Relaxed structures from a DFT study of SiH3N(CH3)2 adsorbed on Si-terminated tetragonal MoSi2(112)

They can include metastable forms and reference structures, such as a clean host or a free molecule. Learned potentials proposed many of the starting structures, and made any amorphous part.

A slab (C2H9Mo24NSi61), relaxed in rev-vdW-DF2 with the first 48 atoms held:
97
Lattice="12.8556 0 0 -3.222 9.6417 0 0 0 25" pbc="T T F"
Si 3.178 3.18 6
Si 9.606 3.18 6
Si -0.039 6.394 6
Si 6.389 6.394 6
Si 3.172 9.608 6
Si 9.6 9.608 6
Si 5.609 2.397 6.673
Si 12.036 2.397 6.673
Si 2.392 5.611 6.673
Si 8.82 5.611 6.673
Si -0.825 8.825 6.673
Si 5.603 8.825 6.673
Mo 1.581 1.583 7.321
Mo 8.009 1.583 7.321
Mo 4.793 4.797 7.321
Mo 11.22 4.797 7.321
Mo 1.576 8.011 7.321
Mo 8.004 8.011 7.321
Si 3.982 0.769 7.968
Si 10.41 0.769 7.968
Si 0.765 3.983 7.968
Si 7.193 3.983 7.968
Si 3.977 7.197 7.968
Si 10.404 7.197 7.968
Si 3.196 3.199 8.641
Si 9.624 3.199 8.641
Si -0.02 6.413 8.641
Si 6.407 6.413 8.641
Si 3.191 9.627 8.641
Si 9.619 9.627 8.641
Mo 5.597 2.385 9.289
Mo 12.024 2.385 9.289
Mo 2.38 5.599 9.289
Mo 8.808 5.599 9.289
Mo -0.836 8.813 9.289
Mo 5.591 8.813 9.289
Si 1.57 1.571 9.937
Si 7.997 1.571 9.937
Si 4.781 4.785 9.937
Si 11.209 4.785 9.937
Si 1.564 7.999 9.937
Si 7.992 7.999 9.937
Si 4 0.787 10.609
Si 10.428 0.787 10.609
Si 0.784 4.001 10.609
Si 7.212 4.001 10.609
Si 3.995 7.215 10.609
Si 10.423 7.215 10.609
Mo 3.193 3.186 11.256
Mo 9.618 3.191 11.268
Mo -0.031 6.406 11.258
Mo 6.401 6.404 11.262
Mo 3.182 9.617 11.262
Mo 9.614 9.621 11.272
Si 12.038 2.408 11.83
Si 2.398 5.617 11.85
Si 5.597 8.829 11.849
Si 5.607 2.402 11.854
Si 8.821 5.615 11.857
Si -0.824 8.826 11.857
Si 1.597 1.582 12.724
Si 8.014 1.571 12.734
Si 4.8 4.785 12.735
Si 11.229 4.787 12.74
Si 1.582 7.997 12.727
Si 8.009 7.998 12.726
Mo 4.019 0.806 13.171
Mo 10.446 0.805 13.159
Mo 0.806 4.015 13.16
Mo 7.236 4.022 13.171
Mo -2.41 7.235 13.178
Mo 4.015 7.234 13.175
Si 3.222 3.16 13.847
Si 0.003 6.361 13.85
Si 9.627 9.588 13.849
Si 9.654 3.156 13.856
Si 6.428 6.371 13.857
Si 3.21 9.585 13.857
Si 5.802 2.317 14.339
Si 2.559 5.533 14.328
Si 8.987 5.548 14.345
Si -0.616 8.727 14.342
Si 5.801 8.749 14.32
Si -0.619 2.292 14.361
H 1.463 2.823 16.342
N -0.602 2.329 16.39
H -0.361 4.439 16.354
H 1.127 1.077 16.503
H 10.806 3.892 16.54
H 8.372 9.384 16.673
H 9.757 1.446 16.793
C 0.809 2.079 16.823
C -1.012 3.696 16.842
Si 11.149 1.078 17.138
H 0.887 2.171 17.918
H -0.913 3.774 17.936
H 11.389 1.231 18.606

A slab (C2H9Mo24NSi61), relaxed in rev-vdW-DF2 with the first 48 atoms held:
97
Lattice="12.8556 0 0 -3.222 9.6417 0 0 0 25" pbc="T T F"
Si 3.178 3.18 6
Si 9.606 3.18 6
Si -0.039 6.394 6
Si 6.389 6.394 6
Si 3.172 9.608 6
Si 9.6 9.608 6
Si 5.609 2.397 6.673
Si 12.036 2.397 6.673
Si 2.392 5.611 6.673
Si 8.82 5.611 6.673
Si -0.825 8.825 6.673
Si 5.603 8.825 6.673
Mo 1.581 1.583 7.321
Mo 8.009 1.583 7.321
Mo 4.793 4.797 7.321
Mo 11.22 4.797 7.321
Mo 1.576 8.011 7.321
Mo 8.004 8.011 7.321
Si 3.982 0.769 7.968
Si 10.41 0.769 7.968
Si 0.765 3.983 7.968
Si 7.193 3.983 7.968
Si 3.977 7.197 7.968
Si 10.404 7.197 7.968
Si 3.196 3.199 8.641
Si 9.624 3.199 8.641
Si -0.02 6.413 8.641
Si 6.407 6.413 8.641
Si 3.191 9.627 8.641
Si 9.619 9.627 8.641
Mo 5.597 2.385 9.289
Mo 12.024 2.385 9.289
Mo 2.38 5.599 9.289
Mo 8.808 5.599 9.289
Mo -0.836 8.813 9.289
Mo 5.591 8.813 9.289
Si 1.57 1.571 9.937
Si 7.997 1.571 9.937
Si 4.781 4.785 9.937
Si 11.209 4.785 9.937
Si 1.564 7.999 9.937
Si 7.992 7.999 9.937
Si 4 0.787 10.609
Si 10.428 0.787 10.609
Si 0.784 4.001 10.609
Si 7.212 4.001 10.609
Si 3.995 7.215 10.609
Si 10.423 7.215 10.609
Mo 3.186 3.192 11.26
Mo 9.616 3.191 11.261
Mo -0.026 6.407 11.27
Mo 6.399 6.403 11.262
Mo 3.188 9.613 11.259
Mo 9.612 9.618 11.268
Si 5.614 2.404 11.846
Si -0.822 8.836 11.831
Si 12.038 2.4 11.853
Si 2.392 5.614 11.855
Si 8.815 5.616 11.85
Si 5.602 8.829 11.854
Si 1.59 1.576 12.735
Si 8.017 1.569 12.735
Si 4.799 4.784 12.726
Si 11.224 4.784 12.724
Si 1.589 8.007 12.729
Si 8.01 8.001 12.735
Mo 4.021 0.801 13.159
Mo 10.453 0.808 13.17
Mo 0.807 4.021 13.176
Mo 7.234 4.022 13.174
Mo -2.414 7.232 13.164
Mo 4.014 7.234 13.173
Si -0.011 6.376 13.844
Si 3.219 3.144 13.852
Si 9.643 3.162 13.855
Si 6.427 6.374 13.857
Si -3.202 9.592 13.855
Si 3.209 9.585 13.857
Si -0.666 2.347 14.339
Si 5.785 2.32 14.317
Si 2.603 5.51 14.339
Si 9.012 5.542 14.326
Si 5.793 8.75 14.34
Si -0.623 8.734 14.367
H 1.488 1.56 16.217
H 1.504 8.572 16.328
N -0.622 8.731 16.392
H -1.789 6.962 16.528
H 0.642 7.035 16.628
H -2.719 8.47 16.681
H 3.921 1.395 16.811
C 0.657 8.11 16.857
Si 2.555 0.84 16.957
C -1.779 7.974 16.958
H 0.771 8.251 17.945
H -1.692 7.92 18.054
H 2.209 0.705 18.405

A slab (C2H9Mo24NSi61), relaxed in rev-vdW-DF2 with the first 48 atoms held:
97
Lattice="12.8556 0 0 -3.222 9.6417 0 0 0 25" pbc="T T F"
Si 3.178 3.18 6
Si 9.606 3.18 6
Si -0.039 6.394 6
Si 6.389 6.394 6
Si 3.172 9.608 6
Si 9.6 9.608 6
Si 5.609 2.397 6.673
Si 12.036 2.397 6.673
Si 2.392 5.611 6.673
Si 8.82 5.611 6.673
Si -0.825 8.825 6.673
Si 5.603 8.825 6.673
Mo 1.581 1.583 7.321
Mo 8.009 1.583 7.321
Mo 4.793 4.797 7.321
Mo 11.22 4.797 7.321
Mo 1.576 8.011 7.321
Mo 8.004 8.011 7.321
Si 3.982 0.769 7.968
Si 10.41 0.769 7.968
Si 0.765 3.983 7.968
Si 7.193 3.983 7.968
Si 3.977 7.197 7.968
Si 10.404 7.197 7.968
Si 3.196 3.199 8.641
Si 9.624 3.199 8.641
Si -0.02 6.413 8.641
Si 6.407 6.413 8.641
Si 3.191 9.627 8.641
Si 9.619 9.627 8.641
Mo 5.597 2.385 9.289
Mo 12.024 2.385 9.289
Mo 2.38 5.599 9.289
Mo 8.808 5.599 9.289
Mo -0.836 8.813 9.289
Mo 5.591 8.813 9.289
Si 1.57 1.571 9.937
Si 7.997 1.571 9.937
Si 4.781 4.785 9.937
Si 11.209 4.785 9.937
Si 1.564 7.999 9.937
Si 7.992 7.999 9.937
Si 4 0.787 10.609
Si 10.428 0.787 10.609
Si 0.784 4.001 10.609
Si 7.212 4.001 10.609
Si 3.995 7.215 10.609
Si 10.423 7.215 10.609
Mo 3.19 3.193 11.269
Mo 9.62 3.186 11.256
Mo -0.028 6.404 11.26
Mo 6.396 6.406 11.257
Mo 3.186 9.622 11.275
Mo 9.61 9.617 11.261
Si 5.615 2.405 11.829
Si 8.826 5.617 11.849
Si -0.83 8.826 11.85
Si 12.035 2.402 11.854
Si 2.394 5.615 11.857
Si 5.603 8.828 11.856
Si 1.583 1.573 12.734
Si 8.022 1.587 12.734
Si 4.8 4.797 12.736
Si 11.225 4.785 12.736
Si 1.578 8.002 12.729
Si 8.008 7.999 12.729
Mo 4.013 0.801 13.159
Mo 10.448 0.807 13.169
Mo 0.808 4.022 13.172
Mo 7.231 4.015 13.159
Mo -2.413 7.234 13.176
Mo 4.016 7.237 13.178
Si 3.217 3.177 13.849
Si 9.642 3.166 13.85
Si 6.428 6.372 13.848
Si -0.007 6.387 13.852
Si 3.194 9.615 13.858
Si 9.634 9.593 13.855
Si -0.65 2.335 14.342
Si 8.964 5.549 14.33
Si -0.667 8.782 14.329
Si 5.782 8.751 14.338
Si 5.716 2.366 14.366
Si 2.499 5.606 14.352
H 8.319 2.042 16.212
N 5.648 2.398 16.388
H 4.801 4.35 16.39
H 4.365 0.705 16.549
H 6.583 4.314 16.458
H 3.539 2.281 16.621
C 5.668 3.829 16.826
H 6.901 0.079 16.883
C 4.434 1.727 16.941
Si 7.157 1.537 16.983
H 5.623 3.882 17.924
H 4.482 1.713 18.042
H 7.245 1.943 18.419

A slab (C2H9Mo24NSi61), relaxed in rev-vdW-DF2 with the first 48 atoms held:
97
Lattice="12.8556 0 0 -3.222 9.6417 0 0 0 25" pbc="T T F"
Si 3.178 3.18 6
Si 9.606 3.18 6
Si -0.039 6.394 6
Si 6.389 6.394 6
Si 3.172 9.608 6
Si 9.6 9.608 6
Si 5.609 2.397 6.673
Si 12.036 2.397 6.673
Si 2.392 5.611 6.673
Si 8.82 5.611 6.673
Si -0.825 8.825 6.673
Si 5.603 8.825 6.673
Mo 1.581 1.583 7.321
Mo 8.009 1.583 7.321
Mo 4.793 4.797 7.321
Mo 11.22 4.797 7.321
Mo 1.576 8.011 7.321
Mo 8.004 8.011 7.321
Si 3.982 0.769 7.968
Si 10.41 0.769 7.968
Si 0.765 3.983 7.968
Si 7.193 3.983 7.968
Si 3.977 7.197 7.968
Si 10.404 7.197 7.968
Si 3.196 3.199 8.641
Si 9.624 3.199 8.641
Si -0.02 6.413 8.641
Si 6.407 6.413 8.641
Si 3.191 9.627 8.641
Si 9.619 9.627 8.641
Mo 5.597 2.385 9.289
Mo 12.024 2.385 9.289
Mo 2.38 5.599 9.289
Mo 8.808 5.599 9.289
Mo -0.836 8.813 9.289
Mo 5.591 8.813 9.289
Si 1.57 1.571 9.937
Si 7.997 1.571 9.937
Si 4.781 4.785 9.937
Si 11.209 4.785 9.937
Si 1.564 7.999 9.937
Si 7.992 7.999 9.937
Si 4 0.787 10.609
Si 10.428 0.787 10.609
Si 0.784 4.001 10.609
Si 7.212 4.001 10.609
Si 3.995 7.215 10.609
Si 10.423 7.215 10.609
Mo 3.186 3.192 11.258
Mo 9.616 3.19 11.261
Mo -0.024 6.408 11.271
Mo 6.399 6.403 11.261
Mo 3.187 9.613 11.256
Mo 9.613 9.619 11.27
Si 5.615 2.403 11.849
Si -0.823 8.836 11.83
Si 12.039 2.399 11.856
Si 2.393 5.612 11.857
Si 8.814 5.613 11.85
Si 5.601 8.829 11.854
Si 1.592 1.58 12.739
Si 8.016 1.57 12.736
Si 4.797 4.784 12.728
Si 11.222 4.786 12.727
Si 1.591 8.012 12.727
Si 8.007 8.001 12.732
Mo 4.021 0.801 13.159
Mo 10.454 0.808 13.171
Mo 0.806 4.021 13.176
Mo 7.232 4.02 13.176
Mo 4.015 7.233 13.172
Mo 10.436 7.229 13.161
Si -0.011 6.383 13.845
Si 3.215 9.592 13.848
Si 3.218 3.153 13.851
Si 9.639 3.168 13.854
Si 6.425 6.376 13.854
Si -3.205 9.596 13.856
Si 5.759 2.329 14.328
Si -0.699 2.376 14.344
Si 2.58 5.528 14.346
Si 8.99 5.558 14.329
Si 5.789 8.753 14.342
Si -0.659 8.741 14.364
H 2.068 1.736 16.216
H 1.309 7.961 16.409
N -0.68 8.721 16.387
H 4.413 0.1 16.473
H -2.317 7.367 16.54
H -0.704 6.61 16.626
C 0.746 8.806 16.838
H 0.167 0.224 16.873
C -1.301 7.481 16.939
Si 1.611 0.549 16.979
H 0.792 8.767 17.937
H -1.323 7.529 18.04
H 2.006 0.649 18.418
